Relaxed structures: Pnma SrCaSn(001) on P63mc CdSe(0001)B

3 cells of SrCaSn(001) on 8 of CdSe(0001)B, with [100] along [11-20]; the film is strained by +2.9% and −2.8% in the plane and +0.5% along its normal. The learned potential PET-MAD placed the film on the substrate, for up to three pairs of terminations. DFT then relaxed up to 6 Å on each side of the interface, with the rest of the substrate held and the rest of the film rigid, and the same atoms of each slab alone.

The interface (30 Ca, 56 Cd, 56 Se, 30 Sn and 30 Sr atoms), relaxed in r2SCAN+rVV10:
202
Lattice="8.6569 0 0 0 14.9942 0 0 0 60.48" pbc="T T F"
Se 6.492 0.997 7.077
Se 2.164 1.26 7.115
Cd 4.493 2.607 7.086
Cd 8.494 2.604 7.089
Se 0.221 5.14 7.085
Se 4.094 5.141 7.086
Cd 6.485 6.068 7.092
Se 2.163 8.494 7.077
Se 6.492 8.757 7.115
Cd 0.165 10.104 7.086
Cd 4.165 10.101 7.089
Se 4.549 12.637 7.085
Se 8.422 12.638 7.086
Cd 2.156 13.565 7.092
Cd 6.494 1.196 9.708
Cd 0.046 5.027 9.716
Cd 4.28 5.027 9.717
Cd 2.165 8.693 9.708
Cd 4.375 12.525 9.716
Cd 8.609 12.524 9.717
Cd 2.165 1.254 9.79
Cd 6.493 8.751 9.79
Se 4.347 2.511 10.621
Se 8.636 2.511 10.62
Se 6.49 6.231 10.621
Se 0.019 10.008 10.621
Se 4.308 10.009 10.62
Se 2.162 13.729 10.621
Se 2.162 6.251 10.686
Se 6.49 13.748 10.686
Cd 0 2.499 13.286
Cd 4.329 2.499 13.286
Cd 2.164 6.248 13.286
Cd 6.493 6.248 13.286
Cd 0 9.996 13.286
Cd 4.329 9.996 13.286
Cd 2.164 13.745 13.286
Cd 6.493 13.745 13.286
Se 2.164 1.25 14.158
Se 6.493 1.25 14.158
Se 0 4.998 14.158
Se 4.329 4.998 14.158
Se 2.164 8.747 14.158
Se 6.493 8.747 14.158
Se 0 12.495 14.158
Se 4.329 12.495 14.158
Cd 2.164 1.25 16.811
Cd 6.493 1.25 16.811
Cd 0 4.998 16.811
Cd 4.329 4.998 16.811
Cd 2.164 8.747 16.811
Cd 6.493 8.747 16.811
Cd 0 12.495 16.811
Cd 4.329 12.495 16.811
Se 0 2.499 17.682
Se 4.329 2.499 17.682
Se 2.164 6.248 17.682
Se 6.493 6.248 17.682
Se 0 9.996 17.682
Se 4.329 9.996 17.682
Se 2.164 13.745 17.682
Se 6.493 13.745 17.682
Cd 0 2.499 20.335
Cd 4.329 2.499 20.335
Cd 2.164 6.248 20.335
Cd 6.493 6.248 20.335
Cd 0 9.996 20.335
Cd 4.329 9.996 20.335
Cd 2.164 13.745 20.335
Cd 6.493 13.745 20.335
Se 2.164 1.25 21.207
Se 6.493 1.25 21.207
Se 0 4.998 21.207
Se 4.329 4.998 21.207
Se 2.164 8.747 21.207
Se 6.493 8.747 21.207
Se 0 12.495 21.207
Se 4.329 12.495 21.207
Cd 2.164 1.25 23.859
Cd 6.493 1.25 23.859
Cd 0 4.998 23.859
Cd 4.329 4.998 23.859
Cd 2.164 8.747 23.859
Cd 6.493 8.747 23.859
Cd 0 12.495 23.859
Cd 4.329 12.495 23.859
Se 0.027 2.507 24.711
Se 4.306 2.498 24.651
Se 4.317 9.992 24.72
Se 2.162 13.753 24.726
Se 6.508 13.752 24.707
Se 6.493 6.219 24.761
Se 2.157 6.265 24.754
Se 8.655 9.998 24.759
Cd 4.138 2.544 27.239
Cd 0.146 2.653 27.338
Cd 2.281 13.8 27.345
Cd 6.675 13.9 27.346
Cd 6.487 6.085 27.43
Cd 2.051 6.365 27.391
Cd 4.317 9.951 27.368
Cd 8.542 9.974 27.4
Se 6.48 1.486 27.934
Se 4.488 12.52 28.085
Se 4.156 4.986 28.347
Se 6.426 8.607 28.258
Se 0.114 12.499 28.379
Se 2.103 1.209 28.516
Se 0.056 5.03 28.504
Se 2.09 8.876 28.561
Sr 4.313 7.521 30.282
Cd 6.836 12.503 30.326
Cd 6.903 2.555 30.387
Sr 3.611 2.713 30.771
Sr 3.592 12.496 30.941
Ca 0.498 9.861 31.433
Ca 0.419 5.174 31.525
Sn 5.954 0.029 31.628
Ca 0.523 0.079 31.557
Sn 5.936 10.167 31.744
Sn 5.975 4.933 31.8
Ca 6.805 7.565 33.193
Ca 6.826 2.477 33.401
Sn 1.395 2.569 33.42
Ca 6.819 12.589 33.398
Sn 1.363 7.556 33.505
Sn 1.364 12.541 33.458
Sr 3.773 0.06 34.241
Sr 3.756 5.081 34.223
Sr 3.761 10.026 34.222
Sr 8.127 5.09 35.509
Sr 8.149 10.018 35.517
Sr 8.166 0.035 35.607
Sn 5.627 2.554 36.222
Sn 5.627 7.552 36.222
Sn 5.627 12.55 36.222
Ca 2.331 2.553 36.648
Ca 2.331 7.551 36.648
Ca 2.331 12.549 36.648
Ca 4.869 0.049 37.995
Ca 4.869 5.047 37.995
Ca 4.869 10.045 37.995
Sn 1.572 0.05 38.422
Sn 1.572 5.048 38.422
Sn 1.572 10.046 38.422
Sr 7.73 2.547 39.054
Sr 7.73 7.545 39.054
Sr 7.73 12.543 39.054
Sr 3.403 2.543 40.416
Sr 3.403 7.541 40.416
Sr 3.403 12.539 40.416
Sn 5.902 0.046 41.048
Sn 5.902 5.044 41.048
Sn 5.902 10.042 41.048
Ca 0.541 0.049 41.475
Ca 0.541 5.047 41.475
Ca 0.541 10.045 41.475
Ca 6.658 2.551 42.825
Ca 6.658 7.549 42.825
Ca 6.658 12.547 42.825
Sn 1.3 2.551 43.25
Sn 1.3 7.549 43.25
Sn 1.3 12.547 43.25
Sr 3.797 0.055 43.884
Sr 3.797 5.053 43.884
Sr 3.797 10.051 43.884
Sr 8.127 0.055 45.245
Sr 8.127 5.053 45.245
Sr 8.127 10.051 45.245
Sn 5.627 2.554 45.878
Sn 5.627 7.552 45.878
Sn 5.627 12.55 45.878
Ca 2.331 2.553 46.305
Ca 2.331 7.551 46.305
Ca 2.331 12.549 46.305
Ca 4.869 0.049 47.651
Ca 4.869 5.047 47.651
Ca 4.869 10.045 47.651
Sn 1.572 0.05 48.078
Sn 1.572 5.048 48.078
Sn 1.572 10.046 48.078
Sr 7.756 2.55 48.739
Sr 7.756 7.548 48.739
Sr 7.756 12.546 48.739
Sr 3.426 2.549 50.056
Sr 3.426 7.547 50.056
Sr 3.426 12.545 50.056
Sn 5.864 0.049 50.819
Sn 5.864 5.047 50.819
Sn 5.864 10.045 50.819
Ca 0.479 0.048 51.114
Ca 0.479 5.046 51.114
Ca 0.479 10.045 51.114
Ca 6.874 2.545 52.599
Ca 6.874 7.543 52.599
Ca 6.874 12.542 52.599
Sn 1.391 2.547 52.713
Sn 1.391 7.545 52.713
Sn 1.391 12.543 52.713
Sr 3.375 0.051 53.405
Sr 3.375 5.049 53.405
Sr 3.375 10.047 53.405

The strained slab of Pnma SrCaSn(001) alone (30 Ca, 30 Sn and 30 Sr atoms), relaxed in r2SCAN+rVV10:
90
Lattice="8.6569 0 0 0 14.9942 0 0 0 35.84" pbc="T T F"
Sr 3.841 2.586 6.699
Sr 3.841 7.583 6.698
Sr 3.841 12.582 6.696
Sn 5.815 0.086 7.36
Sn 5.816 5.085 7.364
Sn 5.815 10.083 7.36
Ca 0.324 0.087 7.531
Ca 0.324 5.085 7.531
Ca 0.324 10.083 7.53
Ca 6.715 2.584 8.972
Ca 6.715 7.585 8.972
Ca 6.714 12.581 8.971
Sn 1.333 2.586 9.253
Sn 1.333 7.584 9.252
Sn 1.333 12.582 9.253
Sr 3.778 0.086 10.019
Sr 3.778 5.084 10.021
Sr 3.777 10.082 10.019
Sr 8.08 0.085 11.362
Sr 8.078 5.082 11.36
Sr 8.08 10.082 11.362
Sn 5.613 2.586 11.996
Sn 5.613 7.584 11.996
Sn 5.613 12.582 11.996
Ca 2.317 2.585 12.423
Ca 2.317 7.583 12.423
Ca 2.317 12.581 12.423
Ca 4.855 0.081 13.769
Ca 4.855 5.079 13.769
Ca 4.855 10.077 13.769
Sn 1.558 0.082 14.197
Sn 1.558 5.08 14.197
Sn 1.558 10.078 14.197
Sr 7.716 2.579 14.829
Sr 7.716 7.577 14.829
Sr 7.716 12.575 14.829
Sr 3.389 2.574 16.191
Sr 3.389 7.572 16.191
Sr 3.389 12.57 16.191
Sn 5.888 0.078 16.823
Sn 5.888 5.076 16.823
Sn 5.888 10.074 16.823
Ca 0.527 0.08 17.25
Ca 0.527 5.079 17.25
Ca 0.527 10.077 17.25
Ca 6.644 2.583 18.6
Ca 6.644 7.581 18.6
Ca 6.644 12.579 18.6
Sn 1.285 2.582 19.024
Sn 1.285 7.58 19.024
Sn 1.285 12.578 19.024
Sr 3.783 0.087 19.659
Sr 3.783 5.085 19.659
Sr 3.783 10.083 19.659
Sr 8.113 0.086 21.02
Sr 8.113 5.085 21.02
Sr 8.113 10.083 21.02
Sn 5.613 2.586 21.652
Sn 5.613 7.584 21.652
Sn 5.613 12.582 21.652
Ca 2.317 2.585 22.079
Ca 2.317 7.583 22.079
Ca 2.317 12.581 22.079
Ca 4.855 0.081 23.425
Ca 4.855 5.079 23.425
Ca 4.855 10.077 23.425
Sn 1.558 0.082 23.853
Sn 1.558 5.08 23.853
Sn 1.558 10.078 23.853
Sr 7.742 2.582 24.513
Sr 7.742 7.58 24.513
Sr 7.742 12.578 24.513
Sr 3.412 2.581 25.831
Sr 3.412 7.579 25.831
Sr 3.412 12.577 25.831
Sn 5.85 0.081 26.594
Sn 5.85 5.079 26.594
Sn 5.85 10.077 26.594
Ca 0.465 0.08 26.888
Ca 0.465 5.078 26.888
Ca 0.465 10.076 26.888
Ca 6.86 2.577 28.374
Ca 6.86 7.575 28.374
Ca 6.86 12.573 28.374
Sn 1.376 2.579 28.487
Sn 1.376 7.577 28.487
Sn 1.376 12.575 28.487
Sr 3.361 0.082 29.18
Sr 3.361 5.08 29.18
Sr 3.361 10.079 29.18

The interface (30 Ca, 56 Cd, 56 Se, 30 Sn and 30 Sr atoms), relaxed in r2SCAN+rVV10:
202
Lattice="8.6569 0 0 0 14.9942 0 0 0 64" pbc="T T F"
Se 6.383 1.331 7.339
Se 2.055 8.829 7.339
Cd 6.482 1.27 9.742
Cd 2.153 8.767 9.742
Cd 2.161 1.371 11.235
Cd 0.12 4.93 11.232
Cd 4.221 4.948 11.242
Cd 6.489 8.868 11.235
Cd 4.449 12.427 11.232
Cd 8.55 12.445 11.242
Se 6.501 6.246 11.314
Se 2.161 6.468 11.348
Se 2.172 13.743 11.314
Se 6.49 13.965 11.348
Se 4.492 2.409 11.365
Se 8.476 2.395 11.353
Se 0.164 9.906 11.365
Se 4.148 9.892 11.353
Cd 4.355 2.484 14.045
Cd 8.631 2.483 14.04
Cd 6.494 6.247 14.026
Cd 2.165 6.278 14.038
Cd 0.026 9.981 14.045
Cd 4.303 9.98 14.04
Cd 2.166 13.744 14.026
Cd 6.493 13.775 14.038
Se 2.164 1.25 14.875
Se 6.493 1.25 14.875
Se 0 4.998 14.875
Se 4.329 4.998 14.875
Se 2.164 8.747 14.875
Se 6.493 8.747 14.875
Se 0 12.495 14.875
Se 4.329 12.495 14.875
Cd 2.164 1.25 17.527
Cd 6.493 1.25 17.527
Cd 0 4.998 17.527
Cd 4.329 4.998 17.527
Cd 2.164 8.747 17.527
Cd 6.493 8.747 17.527
Cd 0 12.495 17.527
Cd 4.329 12.495 17.527
Se 0 2.499 18.399
Se 4.329 2.499 18.399
Se 2.164 6.248 18.399
Se 6.493 6.248 18.399
Se 0 9.996 18.399
Se 4.329 9.996 18.399
Se 2.164 13.745 18.399
Se 6.493 13.745 18.399
Cd 0 2.499 21.052
Cd 4.329 2.499 21.052
Cd 2.164 6.248 21.052
Cd 6.493 6.248 21.052
Cd 0 9.996 21.052
Cd 4.329 9.996 21.052
Cd 2.164 13.745 21.052
Cd 6.493 13.745 21.052
Se 2.164 1.25 21.923
Se 6.493 1.25 21.923
Se 0 4.998 21.923
Se 4.329 4.998 21.923
Se 2.164 8.747 21.923
Se 6.493 8.747 21.923
Se 0 12.495 21.923
Se 4.329 12.495 21.923
Cd 2.164 1.25 24.576
Cd 6.493 1.25 24.576
Cd 0 4.998 24.576
Cd 4.329 4.998 24.576
Cd 2.164 8.747 24.576
Cd 6.493 8.747 24.576
Cd 0 12.495 24.576
Cd 4.329 12.495 24.576
Se 0 2.499 25.448
Se 4.329 2.499 25.448
Se 2.164 6.248 25.448
Se 6.493 6.248 25.448
Se 0 9.996 25.448
Se 4.329 9.996 25.448
Se 2.164 13.745 25.448
Se 6.493 13.745 25.448
Cd 2.319 6.18 28.05
Cd 8.575 2.513 28.088
Cd 4.381 2.594 28.122
Cd 6.451 6.261 28.091
Cd 0.025 10.003 28.11
Cd 4.362 10.202 28.131
Cd 2.247 13.547 28.112
Cd 6.37 13.588 28.115
Se 2.157 1.202 28.657
Se 0.034 5.05 28.823
Se 2.243 8.728 28.766
Se 6.487 8.765 28.915
Se 6.473 1.196 29
Se 8.62 12.475 28.992
Se 4.395 5.018 29.201
Se 4.311 12.519 29.336
Cd 1.595 1.036 31.119
Cd 2.32 8.052 31.285
Cd 0.479 5.509 31.373
Cd 6.297 2.054 31.475
Cd 6.647 8.57 31.5
Cd 7.742 12.152 31.528
Cd 3.451 5.315 31.849
Se 3.853 2.526 32.248
Se 8.621 2.919 32.315
Se 0.345 9.609 32.443
Se 4.333 9.567 32.516
Se 0.79 14.065 32.657
Cd 5.342 12.461 32.768
Se 7.199 6.435 33.004
Sr 2.048 11.569 34.015
Sr 1.611 6.867 34.275
Sr 1.842 1.375 34.356
Sn 3.911 4.138 34.555
Ca 7.493 4.093 34.768
Ca 7.371 8.99 34.827
Sn 4.294 14.044 34.896
Ca 7.511 14.012 34.874
Sn 4.089 8.996 35.135
Ca 5.131 1.599 36.401
Ca 5.158 6.388 36.365
Ca 5.173 11.576 36.526
Sn 8.363 11.511 36.795
Sn 8.272 1.574 36.864
Sn 8.271 6.497 36.944
Sr 2.017 4.027 37.513
Sr 2.16 13.954 37.534
Sr 2.023 9.065 37.589
Sr 6.527 8.991 38.797
Sr 6.533 14.054 38.788
Sr 6.565 4.018 38.892
Sn 4.018 1.522 39.467
Sn 4.018 6.52 39.467
Sn 4.018 11.518 39.467
Ca 0.721 1.521 39.893
Ca 0.721 6.519 39.893
Ca 0.721 11.518 39.893
Ca 3.259 4.016 41.24
Ca 3.259 9.014 41.24
Ca 3.259 14.012 41.24
Sn 8.619 4.017 41.667
Sn 8.619 9.015 41.667
Sn 8.619 14.013 41.667
Sr 6.12 1.516 42.299
Sr 6.12 6.514 42.299
Sr 6.12 11.512 42.299
Sr 1.793 1.511 43.661
Sr 1.793 6.509 43.661
Sr 1.793 11.507 43.661
Sn 4.293 4.012 44.293
Sn 4.293 9.011 44.293
Sn 4.293 14.009 44.293
Ca 7.588 4.015 44.72
Ca 7.588 9.013 44.72
Ca 7.588 14.011 44.72
Ca 5.048 1.52 46.07
Ca 5.048 6.518 46.07
Ca 5.048 11.516 46.07
Sn 8.347 1.519 46.494
Sn 8.347 6.517 46.494
Sn 8.347 11.515 46.494
Sr 2.187 4.021 47.129
Sr 2.187 9.02 47.129
Sr 2.187 14.018 47.129
Sr 6.517 4.021 48.49
Sr 6.517 9.019 48.49
Sr 6.517 14.017 48.49
Sn 4.018 1.522 49.123
Sn 4.018 6.52 49.123
Sn 4.018 11.518 49.123
Ca 0.721 1.521 49.549
Ca 0.721 6.519 49.549
Ca 0.721 11.518 49.549
Ca 3.259 4.016 50.896
Ca 3.259 9.014 50.896
Ca 3.259 14.012 50.896
Sn 8.619 4.017 51.323
Sn 8.619 9.015 51.323
Sn 8.619 14.013 51.323
Sr 6.146 1.519 51.983
Sr 6.146 6.517 51.983
Sr 6.146 11.515 51.983
Sr 1.816 1.517 53.301
Sr 1.816 6.515 53.301
Sr 1.816 11.513 53.301
Sn 4.254 4.016 54.064
Sn 4.254 9.014 54.064
Sn 4.254 14.012 54.064
Ca 7.526 4.015 54.358
Ca 7.526 9.013 54.358
Ca 7.526 14.011 54.358
Ca 5.264 1.514 55.844
Ca 5.264 6.512 55.844
Ca 5.264 11.51 55.844
Sn 8.438 1.515 55.958
Sn 8.438 6.513 55.958
Sn 8.438 11.511 55.958
Sr 1.765 4.017 56.65
Sr 1.765 9.015 56.65
Sr 1.765 14.013 56.65
